Relaxed structures: Im-3m K(111) on P63/mmc V2AlC(0001)

1 cell of K(111) on 7 of V2AlC(0001), with [01-1] along [5-4-10]; the film is strained by +1.6% and +1.6% in the plane and −0.4% along its normal. The learned potential PET-MAD placed the film on the substrate, for up to three pairs of terminations. DFT then relaxed up to 6 Å on each side of the interface, with the rest of the substrate held and the rest of the film rigid, and the same atoms of each slab alone.

The interface (Al14C14K8V28), relaxed in r2SCAN+rVV10:
64
Lattice="-1.4399 7.4818 0 -5.7595 -4.9878 0 0 0 38.4" pbc="T T F"
Al -5.758 -3.321 7.345
Al -4.318 -0.827 7.345
Al -1.438 -0.827 7.345
Al -5.758 1.667 7.345
Al -2.878 1.667 7.345
Al -4.318 4.161 7.345
Al -1.438 4.161 7.345
V -5.759 -1.661 9.55
V -2.879 -1.661 9.55
V -4.319 0.833 9.55
V -1.439 0.833 9.55
V -5.759 3.327 9.55
V -2.879 3.327 9.55
V -1.439 5.821 9.55
C -5.759 -4.984 10.673
C -4.319 -2.49 10.673
C -5.759 0.004 10.673
C -2.88 0.003 10.673
C -4.319 2.497 10.673
C -1.44 2.497 10.673
C -2.88 4.991 10.673
V -5.759 -3.323 11.805
V -4.319 -0.829 11.805
V -1.439 -0.829 11.805
V -5.759 1.665 11.805
V -2.879 1.665 11.805
V -4.319 4.159 11.805
V -1.439 4.159 11.805
Al -5.76 -1.663 13.954
Al -2.88 -1.663 13.954
Al -4.32 0.831 13.954
Al -1.44 0.831 13.954
Al -5.76 3.325 13.954
Al -2.88 3.325 13.954
Al -1.44 5.819 13.954
V -5.763 -3.321 16.109
V -4.316 -0.825 16.118
V -1.445 -0.832 16.118
V -5.759 1.656 16.109
V -2.874 1.658 16.118
V -4.311 4.16 16.11
V -1.438 4.157 16.122
C -4.316 -2.488 17.243
C -0.004 -0.001 17.243
C -4.313 2.49 17.243
C -5.76 0.001 17.264
C -2.878 0 17.271
C -1.436 2.496 17.264
C -2.877 4.986 17.264
V -5.747 -1.665 18.332
V -2.881 -1.672 18.334
V -4.325 0.838 18.334
V -1.429 0.834 18.334
V -5.758 3.325 18.283
V -2.886 3.318 18.332
V -1.442 5.83 18.332
K -5.745 3.331 21.295
K -1.426 4.163 21.485
K -2.866 0.007 21.576
K -5.748 3.36 25.198
K -1.431 4.192 26.15
K -2.875 0.04 27.928
K -5.761 3.372 29.25
K -1.455 4.208 30.518

The strained slab of Im-3m K(111) alone (K8), relaxed in r2SCAN+rVV10:
8
Lattice="-1.4399 7.4818 0 -5.7595 -4.9878 0 0 0 23.04" pbc="T T F"
K -5.739 3.381 6.523
K -1.412 4.194 7.706
K -2.852 0.028 9.132
K -5.731 3.347 10.887
K -1.404 4.179 12.149
K -2.847 0.027 13.927
K -5.733 3.359 15.249
K -1.427 4.196 16.517

The interface (Al14C14K8V28), relaxed in r2SCAN+rVV10:
64
Lattice="-1.4399 7.4818 0 -5.7595 -4.9878 0 0 0 35.84" pbc="T T F"
V -5.761 -3.327 6.518
V -4.321 -0.833 6.518
V -1.441 -0.833 6.518
V -5.761 1.661 6.518
V -2.881 1.661 6.518
V -4.321 4.155 6.518
V -1.441 4.155 6.518
C -4.319 -2.495 7.582
C -5.759 -0.001 7.582
C -2.879 -0.001 7.582
C -4.319 2.493 7.582
C -1.439 2.493 7.582
C -2.879 4.987 7.582
C -1.44 7.481 7.582
V -5.757 -1.663 8.716
V -2.877 -1.663 8.716
V -4.317 0.831 8.716
V -1.437 0.831 8.716
V -5.757 3.325 8.716
V -2.877 3.325 8.716
V -1.437 5.819 8.716
Al -5.76 -3.325 10.868
Al -4.32 -0.831 10.868
Al -1.44 -0.831 10.868
Al -5.76 1.663 10.868
Al -2.88 1.663 10.868
Al -4.32 4.157 10.868
Al -1.44 4.157 10.868
V -5.762 -1.663 13.013
V -2.879 -1.663 13.004
V -4.322 0.833 13.011
V -1.438 0.835 13.012
V -5.759 3.323 13.013
V -2.878 3.322 13.013
V -1.437 5.82 13.011
C -4.32 -2.494 14.135
C -5.765 0.004 14.143
C -2.878 0.001 14.134
C -7.193 2.497 14.142
C -4.321 2.487 14.145
C -1.44 2.492 14.148
C -2.88 4.985 14.135
V -4.322 -0.827 15.248
V -1.434 -0.832 15.247
V -5.755 -3.324 15.27
V -5.761 1.663 15.289
V -2.881 1.659 15.27
V -4.322 4.151 15.255
V -1.443 4.157 15.269
Al -2.881 -1.652 17.304
Al -5.725 -1.623 17.413
Al -4.295 0.821 17.439
Al -1.419 0.786 17.406
Al -2.923 3.327 17.427
Al -1.473 5.795 17.437
Al -5.765 3.354 17.455
K -2.855 -1.915 20.603
K -1.367 2.441 20.587
K -5.812 1.58 20.672
K -3.03 0.535 24.062
K -1.614 4.696 24.963
K -4.492 -3.611 26.741
K -3.049 0.554 28.063
K -1.611 4.724 29.33
